Relaxed crystal structures

CoMo6Se8 (R-3), relaxed in r2SCAN:
{"group": "R-3", "cell": {"a": 9.736, "c": 11.052}, "sites": [["Co", "3a", 0, 0, 0], ["Mo", "18f", 0.0185, 0.1676, 0.3989], ["Se", "6c", 0, 0, 0.216], ["Se", "18f", 0.0053, 0.3826, 0.2548]]}

CuMo6Te8 (P-1), no spin, relaxed in r2SCAN:
{"group": "P-1", "cell": {"a": 7.153, "b": 7.229, "c": 7.218, "alpha": 93.58, "beta": 84.26, "gamma": 88.54}, "sites": [["Cu", "1a", 0, 0, 0], ["Mo", "2i", 0.2496, 0.5778, 0.4588], ["Mo", "2i", 0.4114, 0.4523, 0.7515], ["Mo", "2i", 0.4514, 0.2488, 0.4186], ["Te", "2i", 0.1081, 0.2622, 0.6285], ["Te", "2i", 0.2084, 0.7781, 0.7967], ["Te", "2i", 0.2718, 0.3707, 0.1263], ["Te", "2i", 0.3911, 0.8774, 0.2716]]}

TiMo6S8 (R-3), relaxed in r2SCAN:
{"group": "R-3", "cell": {"a": 9.155, "c": 10.913}, "sites": [["Ti", "3a", 0, 0, 0], ["Mo", "18f", 0.0199, 0.1759, 0.3982], ["S", "6c", 0, 0, 0.2264], ["S", "18f", -0.0026, 0.3822, 0.2521]]}

TiMo6Se8 (R-3), relaxed in r2SCAN:
{"group": "R-3", "cell": {"a": 9.506, "c": 11.463}, "sites": [["Ti", "3a", 0, 0, 0], ["Mo", "18f", 0.0198, 0.1706, 0.4025], ["Se", "6c", 0, 0, 0.2272], ["Se", "18f", -0.0063, 0.3767, 0.2519]]}

TiMo6S8 (R-3), relaxed in PBEsol:
{"group": "R-3", "cell": {"a": 8.947, "c": 10.798}, "sites": [["Ti", "3a", 0, 0, 0], ["Mo", "18f", 0.0226, 0.1811, 0.3964], ["S", "6c", 0, 0, 0.2248], ["S", "18f", -0.0094, 0.3818, 0.2508]]}

TiMo6Se2S6 (R-3), relaxed in r2SCAN:
{"group": "R-3", "cell": {"a": 9.151, "c": 11.281}, "sites": [["Ti", "3a", 0, 0, 0], ["Mo", "18f", 0.0193, 0.177, 0.4021], ["Se", "6c", 0, 0, 0.2254], ["S", "18f", -0.0014, 0.381, 0.2523]]}

TiMo6Se6S2 (R-3), relaxed in r2SCAN:
{"group": "R-3", "cell": {"a": 9.51, "c": 11.098}, "sites": [["Ti", "3a", 0, 0, 0], ["Mo", "18f", 0.0208, 0.1698, 0.3986], ["S", "6c", 0, 0, 0.2286], ["Se", "18f", -0.0074, 0.3784, 0.2517]]}

NiMo6S8 (P-1), relaxed in r2SCAN:
{"group": "P-1", "cell": {"a": 6.42, "b": 6.477, "c": 6.495, "alpha": 93.58, "beta": 96.46, "gamma": 91.19}, "sites": [["Ni", "1a", 0, 0, 0], ["Mo", "2i", 0.2212, 0.551, 0.4043], ["Mo", "2i", 0.4119, 0.2171, 0.5481], ["Mo", "2i", 0.4574, 0.593, 0.7811], ["S", "2i", 0.1435, 0.3801, 0.7244], ["S", "2i", 0.2101, 0.2152, 0.2073], ["S", "2i", 0.2713, 0.8726, 0.6188], ["S", "2i", 0.3616, 0.7342, 0.1265]]}

TiMo6N2S6 (R-3), relaxed in r2SCAN:
{"group": "R-3", "cell": {"a": 9.494, "c": 9.338}, "sites": [["Ti", "3a", 0, 0, 0], ["Mo", "18f", 0.0225, 0.1666, 0.3798], ["N", "6c", 0, 0, 0.211], ["S", "18f", 0.0071, 0.4, 0.2625]]}

NbMo6S8 (R-3), relaxed in r2SCAN:
{"group": "R-3", "cell": {"a": 9.03, "c": 11.022}, "sites": [["Nb", "3a", 0, 0, 0], ["Mo", "18f", 0.0216, 0.1789, 0.3991], ["S", "6c", 0, 0, 0.2304], ["S", "18f", -0.0101, 0.3808, 0.2516]]}

Mo7S8 (P-1), relaxed in r2SCAN:
{"group": "P-1", "cell": {"a": 6.437, "b": 6.507, "c": 13.136, "alpha": 91.52, "beta": 98.21, "gamma": 97.9}, "sites": [["Mo", "2i", 0.0317, 0.409, 0.3614], ["Mo", "2i", 0.0333, 0.4131, 0.8627], ["Mo", "2i", 0.0965, 0.7828, 0.4727], ["Mo", "2i", 0.102, 0.7741, 0.9777], ["Mo", "2i", 0.278, 0.4563, 0.5485], ["Mo", "2i", 0.2798, 0.4618, 0.0509], ["Mo", "2i", 0.3097, 0.9932, 0.7972], ["S", "2i", 0.1203, 0.2737, 0.1913], ["S", "2i", 0.1389, 0.2641, 0.693], ["S", "2i", 0.2072, 0.1461, 0.4403], ["S", "2i", 0.2172, 0.1435, 0.9519], ["S", "2i", 0.3227, 0.8008, 0.6381], ["S", "2i", 0.333, 0.7973, 0.1474], ["S", "2i", 0.3621, 0.6376, 0.3917], ["S", "2i", 0.365, 0.64, 0.8849]]}
